Relaxed structures from a DFT study of interstitial H near the interface of Si3N4 on Si(001)

They can include metastable forms and reference structures, such as a clean host or a free molecule. Learned potentials proposed many of the starting structures, and made any amorphous part.

A periodic cell (H19N72Si163, charge +1), relaxed in r2SCAN:
254
Lattice="11.5491 0 0 0 11.5491 0 0.5542 0.4135 28.1478" pbc="T T T"
Si 6.56 8.947 0.037
N 11.352 5 0.084
N 6.564 10.634 0.12
H 0.027 5.976 0.243
N 4.042 3.928 0.459
N 4.156 0.217 0.572
Si 9.692 0.464 0.791
Si 9.913 4.52 1.027
Si 9.713 8.463 0.967
Si 2.466 3.453 1.149
Si 2.544 11.512 1.237
Si 5.601 3.788 1.257
Si 2.805 7.722 1.316
Si 5.642 11.397 1.409
Si 5.2 7.83 1.53
Si 9.971 2.339 2.24
Si 2.122 5.661 2.333
Si 9.77 6.386 2.378
Si 5.906 5.819 2.503
Si 9.622 10.201 2.477
Si 6.007 1.89 2.584
Si 2.159 9.631 2.573
Si 2.27 1.797 2.706
Si 5.716 9.664 2.929
Si 8.042 2.156 3.744
Si 0.187 6.046 3.701
Si 0.211 2.14 3.802
Si 7.885 6.044 3.783
Si 0.095 9.88 3.762
Si 3.968 5.754 3.874
Si 7.823 9.842 3.952
Si 4.147 1.931 4.057
Si 3.837 9.725 4.215
Si 0.183 4.104 5.116
Si 7.929 4.075 5.129
Si 0.165 7.921 5.138
Si 0.166 0.212 5.199
Si 7.892 0.257 5.235
Si 7.853 7.884 5.247
Si 4.049 3.924 5.305
Si 3.953 7.69 5.311
Si 4.01 0.114 5.489
Si 9.83 4.054 6.525
Si 9.811 0.174 6.606
Si 2.064 4.027 6.567
Si 6.019 4.027 6.568
Si 2.022 7.837 6.607
Si 5.929 7.831 6.601
Si 9.811 7.852 6.555
Si 2.017 0.196 6.687
Si 6.01 0.18 6.69
Si 9.812 2.145 7.921
Si 9.813 5.945 7.942
Si 2.04 2.147 7.987
Si 5.976 2.141 7.985
Si 2.054 5.928 7.961
Si 5.968 5.928 7.965
Si 5.971 9.748 7.977
Si 2.071 9.759 7.971
Si 9.806 9.762 7.954
Si 7.909 2.146 9.321
Si 4.007 2.151 9.299
Si 7.887 5.944 9.317
Si 11.712 5.928 9.341
Si 4.007 5.953 9.289
Si 7.884 9.733 9.342
Si 4.019 9.769 9.308
Si 11.688 2.146 9.351
Si 11.719 9.74 9.351
Si 4.016 0.18 10.597
Si 7.891 0.178 10.605
Si 11.717 0.17 10.626
Si 3.998 4.067 10.683
Si 7.88 4.062 10.718
Si 11.716 4.057 10.745
Si 4.014 7.843 10.702
Si 7.872 7.815 10.743
Si 11.728 7.814 10.748
Si 5.949 0.219 11.923
Si 2.104 0.2 11.959
Si 5.914 4.082 12.045
Si 9.799 11.667 11.967
Si 2.111 4.077 12.1
Si 9.798 4.068 12.094
Si 2.119 7.829 12.124
Si 5.917 7.826 12.103
Si 9.797 7.781 12.11
Si 5.883 2.123 13.313
Si 9.807 2.055 13.267
Si 2.074 9.853 13.334
Si 5.976 9.867 13.28
Si 2.146 2.099 13.354
Si 9.797 9.755 13.357
Si 2.141 5.929 13.604
Si 5.882 5.91 13.561
Si 9.803 5.916 13.595
Si 7.854 2.017 14.529
Si 11.729 2.02 14.594
Si 4.047 10.019 14.575
Si 7.863 9.736 14.679
Si 11.708 9.776 14.718
Si 4.027 2.189 14.791
Si 7.811 5.845 14.921
Si 11.763 5.925 14.989
Si 4.027 5.926 15.117
Si 7.851 11.718 15.925
Si 4.123 8.22 15.978
Si 11.645 11.724 16.023
Si 4.016 0.279 16.128
Si 7.872 3.741 16.075
Si 11.723 3.791 16.095
Si 7.771 7.865 16.149
Si 11.841 7.977 16.251
Si 4.001 3.805 16.569
H 9.61 9.788 17.137
Si 9.685 0.68 17.285
Si 9.803 3.154 17.279
Si 9.741 8.299 17.309
Si 2.362 8.681 17.401
Si 6.032 11.7 17.39
Si 1.995 11.787 17.402
Si 5.911 8.531 17.47
Si 6.178 3.219 17.64
Si 1.816 3.311 17.729
N 6.077 10.133 18.187
N 2.114 10.248 18.265
N 1.634 1.643 18.483
N 6.285 1.551 18.457
N 2.777 7.438 18.559
H 6.388 6.665 18.803
N 5.665 7.379 18.75
N 9.816 4 18.871
N 6.66 4.338 18.944
N 1.349 4.531 18.939
H 11.587 7.183 18.912
H 6.816 10.097 18.901
N 4.03 5.103 19.445
Si 4.188 6.837 19.412
N 11.135 9.894 19.45
Si 9.932 11.16 19.403
Si 1.36 7.335 19.548
Si 9.826 8.717 19.614
Si 8.238 4.07 19.665
Si 11.343 4.253 19.752
Si 1.249 10.15 19.796
Si 0.79 1.371 20.047
N 8.751 10.082 20.125
N 10.676 0.874 20.231
Si 6.428 1.688 20.213
Si 5.385 4.305 20.188
Si 2.481 4.895 20.265
H 10.056 1.661 20.386
N 7.837 2.621 20.613
N 1.636 8.735 20.562
N 5.118 2.709 20.701
N 0.516 2.93 20.654
N 1.756 6.333 20.825
N 1.599 11.54 20.811
H 4.01 10.239 20.876
N 9.305 7.766 20.992
H 6.136 8.667 21.042
N 8.403 5.051 21.084
N 4.169 7.175 21.195
N 10.962 5.071 21.268
N 6.007 0.568 21.511
Si 2.589 7.726 21.533
H 6.524 5.803 21.602
Si 8.355 9.222 21.598
N 5.796 5.101 21.674
Si 9.605 6.154 21.673
N 6.629 9.22 21.744
N 3.101 4.376 21.82
N 3.999 10.397 21.886
Si 11.261 3.491 22.037
Si 8.309 3.59 21.987
Si 4.897 1.801 22.153
Si 4.296 5.703 22.211
Si 2.663 11.475 22.225
Si 5.71 10.577 22.287
N 3.185 1.576 22.372
N 9.796 2.783 22.383
H 11.599 8.752 22.457
Si 2.518 3.107 22.836
H 11.026 11.57 22.796
N 11.314 7.982 23.051
N 2.423 8.074 23.122
N 0.833 3.04 23.213
N 8.966 9.545 23.239
N 9.295 6.422 23.414
N 8.001 3.808 23.709
N 5.45 2.044 23.821
Si 9.823 8.093 23.825
N 2.107 10.836 23.806
N 10.898 11.527 23.808
N 8.229 0.945 23.865
Si 9.116 2.411 23.897
N 4.224 5.934 23.926
Si 1.108 7.436 23.931
N 6.058 10.83 24.004
N 1.353 5.791 24.084
H 4.452 7.93 24.22
Si 9.237 11.082 24.181
Si 2.678 9.246 24.317
Si 6.592 0.887 24.441
N 3.088 3.533 24.386
H 0.584 5.271 24.491
Si 8.401 5.331 24.457
Si 2.814 5.206 24.74
N 4.312 8.817 24.694
Si 11.994 2.733 24.828
Si 0.808 11.533 24.765
N 7.047 6.286 24.896
Si 5.497 5.632 25.019
N 10.284 2.5 25.073
Si 4.467 2.789 25.072
N 1.414 8.43 25.332
Si 5.562 9.772 25.277
N 1.3 1.479 25.53
N 10.102 8.395 25.554
N 5.263 4.126 25.829
N 11.957 4.077 25.889
N 8.823 10.845 25.872
N 9.126 4.881 26.004
N 11.891 10.712 26.14
N 6.577 1.027 26.194
Si 10.325 3.715 26.238
N 3.926 1.728 26.32
N 6.991 8.838 26.277
Si 11.669 9.035 26.259
Si 6.764 7.083 26.434
Si 8.828 9.224 26.356
N 2.799 5.345 26.489
N 4.76 10.572 26.522
N 5.191 6.52 26.57
Si 2.303 1.71 26.938
Si 5.035 0.626 27
H 4.052 10.027 26.995
Si 8 11.945 27.032
H 6.769 3.719 27.144
Si 4.412 5.088 27.077
Si 1.404 4.566 27.16
H 10.275 3.281 27.634
Si 8.627 5.105 27.653
N 7.773 6.557 27.686
Si 11.987 11.08 27.815
N 8.986 1.385 27.922
N 2.057 3.18 27.936
N 7.346 3.848 28.002
H 2.984 8.318 28.031
N 11.596 9.253 28.026
N 2.027 11.883 27.998
H 7.848 2.927 28.137
H 8.329 7.29 28.124
N 8.836 8.976 28.065

A periodic cell (H19N72Si163, net moment 1 μB), relaxed in r2SCAN:
254
Lattice="11.5491 0 0 0 11.5491 0 0.5542 0.4135 28.1478" pbc="T T T"
Si 6.562 8.946 0.044
N 11.348 5 0.075
N 6.56 10.633 0.114
H 0.036 5.969 0.254
N 4.042 3.924 0.452
N 4.155 0.212 0.566
Si 9.691 0.462 0.794
Si 9.912 4.521 1.031
Si 9.714 8.461 0.97
Si 2.466 3.455 1.15
Si 2.542 11.51 1.238
Si 5.598 3.787 1.263
Si 2.807 7.723 1.315
Si 5.641 11.396 1.41
Si 5.199 7.825 1.528
Si 9.973 2.342 2.239
Si 2.125 5.662 2.333
Si 9.771 6.388 2.377
Si 5.908 5.815 2.505
Si 9.624 10.204 2.475
Si 6.006 1.89 2.582
Si 2.158 9.629 2.573
Si 2.268 1.796 2.701
Si 5.718 9.66 2.926
Si 8.043 2.155 3.736
Si 0.188 6.042 3.7
Si 0.211 2.137 3.8
Si 7.886 6.042 3.78
Si 0.095 9.877 3.763
Si 3.969 5.757 3.874
Si 7.825 9.84 3.947
Si 4.146 1.932 4.05
Si 3.838 9.72 4.214
Si 0.187 4.101 5.115
Si 7.933 4.072 5.127
Si 0.169 7.917 5.141
Si 0.167 0.21 5.202
Si 7.895 0.256 5.232
Si 7.855 7.884 5.247
Si 4.05 3.923 5.304
Si 3.951 7.688 5.319
Si 4.011 0.112 5.483
Si 9.835 4.049 6.524
Si 9.812 0.17 6.605
Si 2.067 4.021 6.57
Si 6.021 4.027 6.567
Si 2.021 7.832 6.615
Si 5.931 7.83 6.602
Si 9.813 7.85 6.556
Si 2.02 0.189 6.686
Si 6.011 0.179 6.686
Si 9.816 2.14 7.919
Si 9.815 5.942 7.938
Si 9.807 9.76 7.95
Si 2.048 2.14 7.986
Si 5.978 2.139 7.982
Si 2.057 5.922 7.965
Si 5.969 5.925 7.963
Si 5.971 9.749 7.973
Si 2.072 9.756 7.973
Si 4.013 2.143 9.3
Si 7.913 2.143 9.316
Si 11.694 2.139 9.349
Si 4.011 5.947 9.291
Si 7.889 5.942 9.315
Si 11.713 5.925 9.34
Si 7.884 9.732 9.339
Si 4.02 9.763 9.309
Si 11.718 9.738 9.35
Si 4.021 0.173 10.601
Si 7.893 0.176 10.603
Si 11.72 0.166 10.63
Si 4.003 4.06 10.686
Si 7.883 4.058 10.717
Si 11.72 4.051 10.743
Si 4.016 7.837 10.705
Si 7.872 7.814 10.743
Si 11.729 7.812 10.748
Si 5.954 0.213 11.924
Si 2.107 0.195 11.961
Si 5.92 4.077 12.046
Si 9.8 11.665 11.967
Si 2.114 4.073 12.098
Si 9.801 4.064 12.091
Si 2.119 7.824 12.122
Si 5.92 7.82 12.103
Si 9.798 7.778 12.107
Si 5.886 2.118 13.314
Si 9.808 2.052 13.268
Si 2.079 9.847 13.334
Si 5.981 9.861 13.279
Si 2.148 2.096 13.354
Si 9.799 9.752 13.355
Si 2.142 5.927 13.601
Si 5.884 5.905 13.561
Si 9.806 5.913 13.591
Si 7.857 2.012 14.532
Si 11.73 2.017 14.596
Si 4.052 10.014 14.576
Si 7.867 9.731 14.68
Si 11.712 9.774 14.717
Si 4.029 2.185 14.792
Si 7.814 5.84 14.92
Si 11.764 5.922 14.989
Si 4.028 5.922 15.117
Si 7.854 11.712 15.927
Si 4.126 8.214 15.979
Si 11.647 11.72 16.024
Si 4.017 0.275 16.129
Si 7.873 3.738 16.076
Si 11.724 3.788 16.096
Si 7.773 7.86 16.15
Si 11.845 7.974 16.25
Si 4.002 3.802 16.567
H 9.61 9.786 17.154
Si 9.687 0.677 17.285
Si 9.804 3.148 17.278
Si 9.743 8.296 17.308
Si 2.364 8.679 17.399
Si 6.032 11.695 17.389
Si 1.998 11.784 17.401
Si 5.913 8.527 17.471
Si 6.177 3.216 17.636
Si 1.818 3.307 17.726
N 6.075 10.13 18.192
N 2.117 10.245 18.27
N 6.287 1.547 18.457
N 1.636 1.639 18.486
N 2.781 7.438 18.562
H 6.389 6.66 18.803
N 5.67 7.378 18.758
N 9.817 3.997 18.872
N 6.66 4.334 18.945
N 1.351 4.527 18.94
H 11.589 7.18 18.914
H 6.82 10.094 18.899
N 4.031 5.103 19.446
Si 4.191 6.836 19.413
Si 9.934 11.156 19.4
Si 1.363 7.333 19.547
N 11.137 9.889 19.454
Si 9.828 8.712 19.612
Si 8.238 4.066 19.663
Si 11.343 4.25 19.75
Si 1.251 10.147 19.796
Si 0.79 1.367 20.046
N 8.753 10.077 20.124
N 10.677 0.868 20.235
Si 6.428 1.685 20.209
Si 5.386 4.302 20.186
Si 2.481 4.893 20.262
H 10.057 1.656 20.383
N 7.837 2.618 20.613
N 1.637 8.733 20.564
N 5.118 2.706 20.701
N 0.514 2.926 20.653
N 1.756 6.33 20.825
N 1.599 11.536 20.813
H 4.01 10.239 20.873
N 9.306 7.762 20.992
H 6.142 8.673 21.03
N 8.403 5.048 21.084
N 4.169 7.171 21.196
N 10.963 5.068 21.267
N 6.006 0.565 21.509
Si 2.59 7.721 21.534
H 6.523 5.798 21.603
Si 8.358 9.219 21.596
N 5.796 5.097 21.673
Si 9.606 6.15 21.673
N 6.631 9.217 21.74
N 3.1 4.372 21.818
N 4 10.394 21.883
Si 11.261 3.488 22.036
Si 8.309 3.587 21.986
Si 4.898 1.798 22.151
Si 4.295 5.698 22.209
Si 2.663 11.471 22.225
Si 5.712 10.574 22.285
N 3.186 1.572 22.371
N 9.796 2.781 22.382
H 11.6 8.75 22.458
Si 2.518 3.103 22.834
H 11.027 11.568 22.794
N 11.315 7.979 23.051
N 2.424 8.071 23.123
N 0.833 3.037 23.211
N 8.967 9.542 23.236
N 9.296 6.418 23.414
N 8 3.804 23.707
N 5.45 2.041 23.818
Si 9.824 8.09 23.825
N 2.108 10.832 23.805
N 10.899 11.524 23.805
N 8.229 0.942 23.861
Si 9.116 2.408 23.895
N 4.223 5.93 23.922
Si 1.108 7.434 23.931
N 6.059 10.826 24
N 1.352 5.788 24.082
H 4.454 7.927 24.213
Si 9.237 11.079 24.18
Si 2.679 9.243 24.318
Si 6.593 0.883 24.439
N 3.089 3.53 24.383
H 0.585 5.269 24.496
Si 8.401 5.327 24.457
Si 2.814 5.203 24.738
N 4.315 8.814 24.688
Si 11.994 2.73 24.827
Si 0.808 11.531 24.765
N 7.046 6.283 24.89
Si 5.496 5.629 25.017
N 10.284 2.497 25.071
Si 4.468 2.786 25.071
N 1.414 8.427 25.331
Si 5.566 9.767 25.275
N 1.302 1.477 25.525
N 10.101 8.393 25.552
N 5.262 4.124 25.824
N 11.956 4.074 25.886
N 8.821 10.841 25.867
N 9.124 4.876 26.001
N 11.891 10.71 26.138
N 6.577 1.024 26.189
Si 10.324 3.712 26.238
N 3.927 1.723 26.314
N 6.991 8.835 26.266
Si 11.669 9.034 26.26
Si 6.764 7.083 26.429
Si 8.826 9.221 26.355
N 2.799 5.344 26.485
N 4.757 10.57 26.513
N 5.19 6.518 26.563
Si 2.305 1.708 26.937
Si 5.035 0.622 26.998
H 4.064 10.018 27.002
Si 8 11.942 27.032
H 6.771 3.717 27.144
Si 4.412 5.086 27.075
Si 1.404 4.564 27.159
H 10.275 3.275 27.632
Si 8.628 5.104 27.655
N 7.775 6.556 27.676
Si 11.986 11.079 27.816
N 8.991 1.381 27.914
N 2.059 3.178 27.928
N 7.345 3.848 28.002
H 2.982 8.323 28.03
N 11.595 9.25 28.023
N 2.029 11.881 27.992
H 7.846 2.928 28.139
H 8.323 7.288 28.125
N 8.836 8.976 28.062

A periodic cell (H19N72Si163, net moment 1 μB), relaxed in r2SCAN:
254
Lattice="11.5491 0 0 0 11.5491 0 0.5542 0.4135 28.1478" pbc="T T T"
H 8.052 1.736 0.091
N 11.346 5.011 0.066
Si 6.575 8.938 0.055
N 6.567 10.634 0.119
H 0.076 5.956 0.305
N 4.02 3.916 0.456
N 4.154 0.21 0.566
Si 9.795 0.4 0.877
Si 9.887 4.533 0.99
Si 9.735 8.45 0.973
Si 2.458 3.457 1.149
Si 5.62 3.783 1.195
Si 2.543 11.511 1.243
Si 2.818 7.719 1.314
Si 5.636 11.403 1.419
Si 5.212 7.816 1.536
Si 9.967 2.363 2.246
Si 2.126 5.662 2.337
Si 9.77 6.374 2.376
Si 5.906 5.794 2.495
Si 9.639 10.162 2.508
Si 5.988 1.914 2.57
Si 2.166 9.625 2.571
Si 2.261 1.798 2.701
Si 5.716 9.66 2.923
Si 8.024 2.156 3.731
Si 0.187 6.042 3.699
Si 0.207 2.133 3.803
Si 7.878 6.045 3.775
Si 0.116 9.87 3.781
Si 3.975 5.756 3.872
Si 7.816 9.843 3.958
Si 4.14 1.924 4.051
Si 3.84 9.718 4.218
Si 0.184 4.101 5.116
Si 7.932 4.075 5.124
Si 0.165 0.21 5.209
Si 7.891 0.263 5.233
Si 0.171 7.908 5.15
Si 7.855 7.88 5.248
Si 4.047 3.92 5.301
Si 3.951 7.683 5.317
Si 4.005 0.11 5.486
Si 9.832 4.05 6.523
Si 9.807 0.171 6.608
Si 2.066 4.019 6.569
Si 6.019 4.026 6.564
Si 2.025 7.829 6.619
Si 5.929 7.83 6.603
Si 9.812 7.851 6.559
Si 2.018 0.187 6.693
Si 6.007 0.179 6.687
Si 9.814 2.142 7.92
Si 9.811 5.941 7.939
Si 2.047 2.14 7.988
Si 5.976 2.14 7.982
Si 2.056 5.918 7.966
Si 5.967 5.924 7.962
Si 5.968 9.749 7.974
Si 2.069 9.754 7.977
Si 9.803 9.761 7.953
Si 4.011 2.144 9.302
Si 7.911 2.145 9.317
Si 4.01 5.946 9.293
Si 7.886 5.942 9.316
Si 11.711 5.925 9.34
Si 7.881 9.733 9.34
Si 4.017 9.764 9.311
Si 11.691 2.14 9.35
Si 11.714 9.738 9.352
Si 4.019 0.174 10.602
Si 7.89 0.177 10.604
Si 11.717 0.167 10.63
Si 4.002 4.06 10.688
Si 7.881 4.059 10.718
Si 11.718 4.052 10.744
Si 4.013 7.837 10.705
Si 7.868 7.814 10.744
Si 11.725 7.812 10.748
Si 5.952 0.215 11.925
Si 2.104 0.197 11.962
Si 5.918 4.078 12.047
Si 9.797 11.667 11.967
Si 2.111 4.074 12.099
Si 9.798 4.065 12.092
Si 2.116 7.826 12.122
Si 5.916 7.821 12.104
Si 9.794 7.779 12.107
Si 5.883 2.119 13.315
Si 9.806 2.053 13.268
Si 2.075 9.848 13.334
Si 5.978 9.862 13.279
Si 2.145 2.098 13.355
Si 9.796 9.753 13.355
Si 2.139 5.929 13.602
Si 5.881 5.906 13.562
Si 9.803 5.914 13.592
Si 7.854 2.013 14.532
Si 11.727 2.019 14.596
Si 4.049 10.017 14.576
Si 7.864 9.733 14.68
Si 11.708 9.776 14.718
Si 4.026 2.188 14.792
Si 7.811 5.842 14.921
Si 11.761 5.924 14.99
Si 4.024 5.924 15.117
Si 7.851 11.713 15.928
Si 4.123 8.216 15.979
Si 11.643 11.722 16.024
Si 4.013 0.277 16.129
Si 7.87 3.74 16.076
Si 11.721 3.79 16.096
Si 7.771 7.862 16.15
Si 11.841 7.976 16.251
Si 3.998 3.804 16.567
H 9.605 9.788 17.157
Si 9.684 0.679 17.286
Si 9.801 3.151 17.278
Si 9.739 8.297 17.311
Si 2.36 8.682 17.398
Si 6.029 11.697 17.389
Si 1.994 11.787 17.401
Si 5.91 8.53 17.469
Si 6.173 3.219 17.635
Si 1.815 3.31 17.726
N 6.071 10.132 18.192
N 2.113 10.248 18.269
N 6.284 1.549 18.456
N 1.632 1.641 18.486
N 2.778 7.441 18.561
H 6.384 6.658 18.796
N 5.669 7.38 18.756
N 9.813 4 18.872
N 6.657 4.337 18.943
N 1.347 4.53 18.94
H 11.586 7.183 18.914
H 6.814 10.095 18.901
N 4.028 5.106 19.443
Si 4.189 6.839 19.411
Si 9.93 11.159 19.401
Si 1.36 7.337 19.546
N 11.133 9.892 19.455
Si 9.825 8.714 19.615
Si 8.235 4.071 19.662
Si 11.34 4.253 19.75
Si 1.247 10.15 19.795
Si 0.786 1.37 20.046
N 8.75 10.08 20.128
N 10.673 0.87 20.236
Si 6.425 1.689 20.207
Si 5.381 4.306 20.184
Si 2.479 4.897 20.261
H 10.053 1.658 20.385
N 7.833 2.622 20.61
N 1.634 8.736 20.563
N 5.114 2.709 20.697
N 0.509 2.929 20.653
N 1.754 6.335 20.825
N 1.594 11.538 20.814
H 4.008 10.242 20.875
N 9.303 7.766 20.997
H 6.136 8.668 21.044
N 8.399 5.052 21.083
N 4.168 7.175 21.193
N 10.959 5.072 21.267
N 6.004 0.569 21.509
Si 2.589 7.726 21.531
H 6.522 5.797 21.604
Si 8.355 9.221 21.599
N 5.791 5.099 21.672
Si 9.602 6.152 21.676
N 6.629 9.22 21.746
N 3.097 4.376 21.815
N 3.998 10.399 21.885
Si 11.255 3.49 22.035
Si 8.302 3.591 21.984
Si 4.892 1.802 22.147
Si 4.293 5.703 22.212
Si 2.66 11.476 22.224
Si 5.709 10.579 22.286
N 3.18 1.577 22.367
N 9.789 2.784 22.38
H 11.6 8.754 22.457
Si 2.509 3.109 22.83
H 11.03 11.577 22.794
N 11.316 7.984 23.053
N 2.425 8.08 23.119
N 0.824 3.038 23.21
N 8.966 9.545 23.242
N 9.297 6.418 23.418
N 7.992 3.807 23.703
N 5.444 2.043 23.815
Si 9.825 8.088 23.825
N 2.11 10.839 23.807
N 10.9 11.529 23.805
N 8.229 0.947 23.864
Si 9.112 2.419 23.896
N 4.221 5.941 23.922
Si 1.113 7.437 23.929
N 6.061 10.832 24.003
N 1.358 5.793 24.08
H 4.453 7.925 24.222
Si 9.24 11.085 24.171
Si 2.683 9.248 24.316
Si 6.59 0.892 24.429
N 3.076 3.531 24.377
H 0.588 5.274 24.491
Si 8.39 5.329 24.464
Si 2.819 5.206 24.742
N 4.318 8.818 24.688
Si 11.987 2.738 24.83
Si 0.81 11.537 24.765
N 7.041 6.297 24.881
Si 5.495 5.637 25.021
N 10.277 2.505 25.075
Si 4.458 2.796 25.063
N 1.42 8.431 25.329
Si 5.572 9.767 25.276
N 1.294 1.483 25.53
N 10.107 8.399 25.553
N 5.242 4.131 25.802
N 11.949 4.087 25.883
N 8.836 10.849 25.872
N 9.101 4.872 26.004
N 11.89 10.711 26.137
N 6.583 1.033 26.191
Si 10.315 3.736 26.232
N 3.924 1.728 26.31
N 7 8.846 26.266
Si 11.676 9.03 26.258
Si 6.778 7.084 26.436
Si 8.832 9.22 26.355
N 2.805 5.344 26.486
N 4.764 10.577 26.512
N 5.205 6.515 26.577
Si 2.302 1.717 26.937
Si 5.026 0.63 27
H 4.082 10.019 27.01
Si 7.97 11.894 27.002
Si 4.427 5.072 27.076
H 6.898 3.467 27.237
Si 1.404 4.574 27.154
H 10.29 3.269 27.618
Si 8.55 5.078 27.663
N 7.833 6.614 27.661
Si 12.02 11.057 27.811
N 9.061 1.298 27.905
N 2.044 3.178 27.926
N 7.309 3.948 28.037
H 8.445 7.334 28.03
H 2.995 8.325 28.03
N 11.619 9.247 28.026
N 2.038 11.878 27.988
N 8.862 9.018 28.064
